Relaxed structures: Pbam Pb3O4(110) on Fm-3m AgBr(111)

2 cells of Pb3O4(110) on 6 of AgBr(111), with [001] along [11-2]; the film is strained by +2.2% and +1.5% in the plane and −1.2% along its normal. The learned potential PET-MAD placed the film on the substrate, for up to three pairs of terminations. DFT then relaxed up to 6 Å on each side of the interface, with the rest of the substrate held and the rest of the film rigid, and the same atoms of each slab alone.

The interface (42 Ag, 42 Br, 64 O and 48 Pb atoms), relaxed in r2SCAN+rVV10:
196
Lattice="-6.0879 -3.5149 0 6.0879 -10.5445 0 0 0 57.6" pbc="T T F"
Br 4.595 -9.081 6.987
Br 2.566 -5.567 6.987
Br 0.536 -2.052 6.987
Ag 2.17 -8.139 7.183
Ag 0.141 -4.624 7.183
Ag -1.889 -1.109 7.183
Br -0.022 -9.406 7.361
Br -2.051 -5.891 7.361
Br -4.08 -2.376 7.361
Ag 1.998 -10.58 8.887
Ag -0.031 -7.065 8.887
Ag -2.061 -3.55 8.887
Ag -2.002 -10.541 9.044
Ag -4.031 -7.027 9.044
Ag -6.061 -3.512 9.044
Br 4.061 -11.713 10.65
Br 2.031 -8.198 10.65
Br 0.002 -4.683 10.65
Br 0 -11.719 10.744
Br -2.03 -8.205 10.744
Br -4.059 -4.69 10.744
Ag 0 -9.373 12.359
Ag 4.059 -9.373 12.359
Ag -2.029 -5.858 12.359
Ag 2.029 -5.858 12.359
Ag -4.059 -2.343 12.359
Ag 0 -2.343 12.359
Br 2.029 -10.544 14.016
Br 0 -7.03 14.016
Br 4.059 -7.03 14.016
Br -2.029 -3.515 14.016
Br 2.029 -3.515 14.016
Br 0 0 14.016
Ag 0 -11.716 15.673
Ag -2.029 -8.201 15.673
Ag 2.029 -8.201 15.673
Ag -4.059 -4.686 15.673
Ag 0 -4.686 15.673
Ag -2.029 -1.172 15.673
Br 0 -9.373 17.33
Br 4.059 -9.373 17.33
Br -2.029 -5.858 17.33
Br 2.029 -5.858 17.33
Br -4.059 -2.343 17.33
Br 0 -2.343 17.33
Ag 2.029 -10.544 18.987
Ag 0 -7.03 18.987
Ag 4.059 -7.03 18.987
Ag -2.029 -3.515 18.987
Ag 2.029 -3.515 18.987
Ag 0 0 18.987
Br 0 -11.716 20.644
Br -2.029 -8.201 20.644
Br 2.029 -8.201 20.644
Br -4.059 -4.686 20.644
Br 0 -4.686 20.644
Br -2.029 -1.172 20.644
Ag 0 -9.373 22.301
Ag 4.059 -9.373 22.301
Ag -2.029 -5.858 22.301
Ag 2.029 -5.858 22.301
Ag -4.059 -2.343 22.301
Ag 0 -2.343 22.301
Br 4.027 -7.008 23.889
Br 0.012 -0.02 23.925
Br 2.031 -10.578 23.957
Br -0.032 -7.073 23.975
Br -4.034 -7.032 23.957
Br -1.982 -3.53 24.013
Ag -0.016 -11.661 25.551
Ag -4.16 -4.799 25.595
Ag 0.106 -4.778 25.629
Ag 4.022 -11.427 25.704
Ag -2.078 -8.391 25.74
Ag 1.873 -7.93 25.812
Ag -2.034 -3.509 26.966
Br 3.96 -9.034 27.131
Br 1.716 -12.902 27.399
Br -0.027 -9.426 27.358
Br -2.109 -6.086 27.425
Br 1.895 -5.578 27.461
Br 0.006 -1.97 27.473
Ag 3.507 -11.423 28.621
Ag 0.164 -7.276 28.802
O 4.129 -9.974 30.23
O 1.127 -11.518 30.278
Pb -1.14 -11.292 30.28
Pb -4.157 -5.918 30.34
Pb -1.19 -4.069 30.403
Pb 1.826 -9.354 30.619
O -2.992 -7.944 30.749
O 0.029 -6.215 30.723
O -5.284 -4.031 31.718
O -2.251 -2.284 31.687
O 0.547 -3.586 31.819
O -2.474 -5.316 31.852
Pb 1.625 -12.516 32.077
Pb 4.687 -10.776 32.106
Pb -1.416 -7.219 32.101
Pb 1.661 -5.455 32.063
O -0.289 -9.074 32.318
O 2.698 -7.338 32.343
O -0.61 -12.203 32.42
O 2.482 -10.452 32.56
O -2.85 -8.229 33.511
O 0.18 -6.431 33.492
Pb -1.644 -10.301 33.798
Pb -4.691 -5.06 33.788
Pb -1.665 -3.307 33.829
Pb 1.346 -8.453 33.944
O -3.956 -2.827 33.985
O -0.903 -1.093 34
O -0.862 -8.178 35.73
O 2.182 -6.421 35.73
Pb -0.102 -13.02 35.861
Pb 2.942 -11.263 35.861
Pb -3.161 -7.701 35.942
Pb -0.117 -5.944 35.942
O -4.979 -4.563 36.228
O -1.935 -2.805 36.228
O -1.193 -11.127 37.219
O 1.851 -9.369 37.219
O 1.62 -12.472 37.382
O 4.664 -10.715 37.382
Pb -0.35 -9.066 37.627
Pb 2.694 -7.309 37.627
Pb -3.396 -3.793 37.628
Pb -0.352 -2.035 37.628
O -2.321 -5.657 37.876
O 0.724 -3.9 37.876
O -2.549 -8.763 38.034
O 0.495 -7.006 38.034
O -4.854 -4.781 39.028
O -1.81 -3.023 39.028
Pb -0.584 -12.186 39.319
Pb 2.46 -10.428 39.319
Pb -3.646 -6.862 39.397
Pb -0.602 -5.105 39.397
O 0.161 -9.949 39.524
O 3.205 -8.192 39.524
O -2.821 -4.785 41.271
O 0.223 -3.027 41.271
Pb -2.061 -9.627 41.402
Pb 0.983 -7.87 41.402
Pb -5.12 -4.308 41.483
Pb -2.076 -2.55 41.483
O -0.85 -11.714 41.769
O 2.194 -9.956 41.769
O -3.152 -7.733 42.76
O -0.108 -5.976 42.76
O -0.34 -9.079 42.922
O 2.704 -7.322 42.922
Pb 0.733 -10.944 43.169
Pb 3.777 -9.187 43.169
Pb -2.309 -5.673 43.167
Pb 0.735 -3.915 43.167
O 1.808 -12.809 43.417
O 4.852 -11.051 43.417
O -4.508 -5.37 43.575
O -1.464 -3.612 43.575
O -0.725 -11.932 44.569
O 2.319 -10.175 44.569
Pb -2.543 -8.793 44.86
Pb 0.501 -7.035 44.86
Pb -5.605 -3.469 44.938
Pb -2.561 -1.712 44.938
O -1.799 -6.556 45.065
O 1.246 -4.798 45.065
O 1.286 -11.9 46.818
O 4.33 -10.143 46.818
Pb -4.028 -6.23 46.948
Pb -0.984 -4.473 46.948
Pb -1.016 -11.426 46.965
Pb 2.028 -9.668 46.965
O -2.839 -8.284 47.308
O 0.205 -6.526 47.308
O -5.141 -4.282 48.322
O -2.097 -2.525 48.322
O -2.337 -5.642 48.479
O 0.707 -3.885 48.479
Pb 1.771 -12.737 48.736
Pb 4.815 -10.98 48.736
Pb -1.251 -7.513 48.751
Pb 1.793 -5.756 48.751
O -0.138 -9.432 48.973
O 2.906 -7.674 48.973
O -0.438 -12.428 49.093
O 2.606 -10.671 49.093
O -2.664 -8.579 50.061
O 0.38 -6.821 50.061
Pb -4.569 -5.258 50.334
Pb -1.525 -3.5 50.334
Pb -1.477 -10.627 50.399
Pb 1.567 -8.869 50.399
O -3.774 -3.127 50.55
O -0.73 -1.369 50.55

The strained slab of Pbam Pb3O4(110) alone (64 O and 48 Pb atoms), relaxed in r2SCAN+rVV10:
112
Lattice="-6.0879 -3.5149 0 6.0879 -10.5445 0 0 0 33.6" pbc="T T F"
O 1.1 -11.59 6.654
O 4.144 -9.832 6.655
Pb -4.236 -5.865 6.8
Pb -1.192 -4.108 6.799
Pb -1.146 -11.214 6.884
Pb 1.898 -9.457 6.884
O -3.059 -7.903 7.142
O -0.015 -6.146 7.142
O -5.287 -4.042 8.109
O -2.244 -2.285 8.109
O -2.536 -5.295 8.225
O 0.509 -3.538 8.225
Pb 1.637 -12.521 8.467
Pb 4.681 -10.764 8.467
Pb -1.432 -7.207 8.455
Pb 1.612 -5.45 8.454
O -0.355 -9.075 8.735
O 2.69 -7.318 8.735
O -0.582 -12.193 8.886
O 2.463 -10.436 8.886
O -2.892 -8.192 9.9
O 0.151 -6.435 9.9
Pb -4.712 -5.039 10.221
Pb -1.668 -3.281 10.221
Pb -1.717 -10.229 10.27
Pb 1.327 -8.472 10.27
O -3.966 -2.817 10.383
O -0.922 -1.059 10.384
O -0.889 -8.156 12.132
O 2.155 -6.398 12.132
Pb -0.129 -12.998 12.264
Pb 2.915 -11.241 12.264
Pb -3.188 -7.679 12.345
Pb -0.144 -5.921 12.345
O -5.006 -4.54 12.631
O -1.962 -2.783 12.631
O -1.22 -11.105 13.622
O 1.824 -9.347 13.622
O 1.592 -12.45 13.784
O 4.636 -10.693 13.784
Pb -0.377 -9.044 14.029
Pb 2.667 -7.287 14.029
Pb -3.423 -3.771 14.031
Pb -0.379 -2.013 14.031
O -2.348 -5.635 14.278
O 0.696 -3.878 14.278
O -2.576 -8.741 14.436
O 0.468 -6.983 14.436
O -4.881 -4.759 15.43
O -1.837 -3.001 15.43
Pb -0.611 -12.164 15.721
Pb 2.433 -10.406 15.721
Pb -3.673 -6.84 15.8
Pb -0.629 -5.083 15.8
O 0.133 -9.927 15.927
O 3.177 -8.169 15.927
O -2.848 -4.763 17.673
O 0.196 -3.005 17.673
Pb -2.088 -9.605 17.804
Pb 0.956 -7.848 17.804
Pb -5.147 -4.285 17.886
Pb -2.104 -2.528 17.886
O -0.877 -11.692 18.172
O 2.167 -9.934 18.172
O -3.179 -7.711 19.163
O -0.135 -5.954 19.163
O -0.367 -9.057 19.325
O 2.677 -7.299 19.325
Pb 0.706 -10.922 19.571
Pb 3.75 -9.164 19.571
Pb -2.336 -5.651 19.57
Pb 0.708 -3.893 19.57
O 1.781 -12.786 19.819
O 4.825 -11.029 19.819
O -4.536 -5.348 19.977
O -1.492 -3.59 19.977
O -0.752 -11.91 20.971
O 2.291 -10.153 20.971
Pb -2.57 -8.77 21.262
Pb 0.474 -7.013 21.262
Pb -5.632 -3.447 21.34
Pb -2.588 -1.69 21.34
O -1.826 -6.533 21.468
O 1.218 -4.776 21.468
O 1.259 -11.878 23.221
O 4.303 -10.12 23.221
Pb -1.044 -11.403 23.368
Pb 2 -9.646 23.368
Pb -4.055 -6.208 23.35
Pb -1.011 -4.451 23.35
O -2.866 -8.262 23.71
O 0.178 -6.504 23.71
O -5.169 -4.26 24.725
O -2.125 -2.502 24.725
O -2.364 -5.62 24.881
O 0.68 -3.863 24.881
Pb 1.743 -12.715 25.139
Pb 4.787 -10.958 25.139
Pb -1.278 -7.491 25.153
Pb 1.766 -5.734 25.153
O -0.166 -9.409 25.376
O 2.878 -7.652 25.376
O -0.465 -12.406 25.495
O 2.579 -10.648 25.495
O -2.691 -8.556 26.464
O 0.353 -6.799 26.464
Pb -4.596 -5.236 26.737
Pb -1.552 -3.478 26.737
Pb -1.505 -10.604 26.802
Pb 1.539 -8.847 26.802
O -3.802 -3.104 26.952
O -0.758 -1.347 26.952

The interface (42 Ag, 42 Br, 64 O and 48 Pb atoms), relaxed in r2SCAN+rVV10:
196
Lattice="-6.0879 -3.5149 0 6.0879 -10.5445 0 0 0 60.48" pbc="T T F"
Br -0.252 -9.531 7.369
Br -2.281 -6.016 7.369
Br -4.311 -2.501 7.369
Ag 1.722 -10.733 8.831
Ag -0.307 -7.218 8.831
Ag -2.336 -3.704 8.831
Ag -1.946 -10.509 9.046
Ag -3.975 -6.994 9.046
Ag -6.005 -3.479 9.046
Br 2.109 -8.158 10.28
Br 0.08 -4.643 10.28
Br -1.95 -1.129 10.28
Br -0.004 -11.725 10.87
Br -2.033 -8.211 10.87
Br -4.063 -4.696 10.87
Ag 3.96 -9.434 12.252
Ag 0.112 -9.314 12.259
Ag 1.93 -5.919 12.252
Ag -1.917 -5.799 12.259
Ag -0.099 -2.405 12.252
Ag -3.947 -2.284 12.259
Br 2.029 -10.544 13.942
Br 0 -7.03 13.942
Br 4.059 -7.03 13.942
Br -2.029 -3.515 13.942
Br 2.029 -3.515 13.942
Br 0 0 13.942
Ag 0 -11.716 15.599
Ag -2.029 -8.201 15.599
Ag 2.029 -8.201 15.599
Ag -4.059 -4.686 15.599
Ag 0 -4.686 15.599
Ag -2.029 -1.172 15.599
Br 0 -9.373 17.256
Br 4.059 -9.373 17.256
Br -2.029 -5.858 17.256
Br 2.029 -5.858 17.256
Br -4.059 -2.343 17.256
Br 0 -2.343 17.256
Ag 2.029 -10.544 18.913
Ag 0 -7.03 18.913
Ag 4.059 -7.03 18.913
Ag -2.029 -3.515 18.913
Ag 2.029 -3.515 18.913
Ag 0 0 18.913
Br 0 -11.716 20.57
Br -2.029 -8.201 20.57
Br 2.029 -8.201 20.57
Br -4.059 -4.686 20.57
Br 0 -4.686 20.57
Br -2.029 -1.172 20.57
Ag 0 -9.373 22.227
Ag 4.059 -9.373 22.227
Ag -2.029 -5.858 22.227
Ag 2.029 -5.858 22.227
Ag -4.059 -2.343 22.227
Ag 0 -2.343 22.227
Br 2.029 -10.544 23.884
Br 0 -7.03 23.884
Br 4.059 -7.03 23.884
Br -2.029 -3.515 23.884
Br 2.029 -3.515 23.884
Br 0 0 23.884
Ag -0.086 -11.745 25.525
Ag 4.101 -11.632 25.534
Ag -2.143 -8.3 25.558
Ag 2.06 -8.121 25.585
Ag -4.054 -4.725 25.555
Ag 0.1 -4.69 25.588
Br 2.009 -12.85 26.942
Br -0.004 -9.371 27.004
Br -1.985 -5.946 26.987
Br -0.128 -2.301 27.345
Br 3.898 -9.258 27.565
Br 1.91 -5.797 27.632
Ag -2.039 -3.545 28.61
Ag 1.99 -10.564 28.799
Ag -5.931 -3.504 28.837
Ag -0.005 -7.079 28.887
Ag -1.575 -10.569 29.151
Ag -3.543 -7.144 29.208
Br -3.775 -4.688 30.124
Br 0.506 -11.891 30.408
Br -1.51 -8.315 30.559
O -2.722 -6.363 32.848
O 0.376 -4.675 32.78
Pb 1.152 -9.468 32.949
Pb 4.142 -7.739 32.955
Pb -1.885 -4.25 33.077
Pb 1.114 -2.502 33.102
O 2.337 -11.525 33.294
O 5.338 -9.79 33.287
O 0.058 -7.665 34.248
O 3.122 -5.895 34.247
O -0.213 -10.68 34.311
O 2.832 -8.914 34.446
Pb 0.893 -12.59 34.577
Pb 3.931 -10.821 34.635
Pb -2.148 -7.338 34.626
Pb 0.91 -5.607 34.602
O -4.12 -3.914 34.877
O -1.078 -2.143 34.936
O -1.292 -5.268 35.059
O 1.717 -3.533 35.069
O 2.455 -11.821 36.054
O 5.531 -10.042 36.052
Pb 0.637 -8.659 36.369
Pb 3.693 -6.895 36.371
Pb -2.451 -3.301 36.443
O -1.662 -8.175 36.537
O 1.404 -6.458 36.518
Pb 0.605 -1.529 36.453
O -4.664 -2.98 38.28
O -1.62 -1.222 38.28
Pb -0.861 -6.065 38.411
Pb 2.183 -4.307 38.411
Pb 2.168 -11.29 38.492
Pb 5.212 -9.532 38.492
O 0.351 -8.151 38.778
O 3.395 -6.394 38.778
O -1.952 -4.171 39.769
O 1.092 -2.414 39.769
O -2.183 -7.274 39.931
O 0.861 -5.517 39.931
Pb -1.111 -9.139 40.178
Pb 1.933 -7.382 40.178
Pb -4.152 -3.868 40.176
Pb -1.108 -2.111 40.176
O -0.035 -11.004 40.426
O 3.009 -9.246 40.426
O 2.78 -12.352 40.584
O 5.824 -10.595 40.584
O 0.475 -8.37 41.578
O 3.519 -6.612 41.578
Pb 1.683 -10.451 41.947
Pb 4.727 -8.694 41.947
Pb -1.342 -5.23 41.869
Pb 1.702 -3.473 41.869
O -3.642 -4.751 42.074
O -0.598 -2.993 42.074
O -0.535 -10.131 43.821
O 2.509 -8.374 43.821
Pb 0.209 -7.897 44.033
Pb 3.253 -6.139 44.033
Pb -2.82 -2.671 43.952
Pb 0.224 -0.914 43.952
O -1.608 -4.758 44.319
O 1.436 -3.001 44.319
O 2.177 -11.322 45.31
O 5.221 -9.565 45.31
O -4.142 -3.881 45.472
O -1.098 -2.123 45.472
Pb -0.023 -11.019 45.717
Pb 3.02 -9.262 45.717
Pb -3.07 -5.746 45.719
Pb -0.026 -3.988 45.719
O -1.994 -7.61 45.966
O 1.05 -5.853 45.966
O 0.821 -8.959 46.124
O 3.865 -7.201 46.124
O -1.484 -4.976 47.119
O 1.56 -3.219 47.119
Pb 2.786 -12.381 47.409
Pb 5.83 -10.624 47.409
Pb -0.276 -7.058 47.488
Pb 2.768 -5.301 47.488
O 0.487 -11.902 47.615
O 3.531 -10.145 47.615
O -2.516 -6.702 49.368
O 0.528 -4.944 49.368
Pb 1.301 -9.819 49.498
Pb 4.345 -8.062 49.498
Pb -1.775 -4.47 49.515
Pb 1.269 -2.713 49.515
O 2.49 -11.873 49.858
O 5.534 -10.115 49.858
O 0.188 -7.871 50.872
O 3.232 -6.113 50.872
O -0.051 -10.989 51.028
O 2.993 -9.231 51.028
Pb 1.034 -12.86 51.301
Pb 4.078 -11.102 51.301
Pb -2.032 -7.539 51.286
Pb 1.012 -5.781 51.286
O -3.941 -4.233 51.523
O -0.897 -2.476 51.523
O -1.196 -5.472 51.643
O 1.848 -3.715 51.643
O 2.666 -12.168 52.611
O 5.709 -10.41 52.611
Pb 0.761 -8.847 52.884
Pb 3.805 -7.089 52.884
Pb -2.236 -3.671 52.949
Pb 0.808 -1.914 52.949
O -1.489 -8.473 53.1
O 1.555 -6.715 53.1
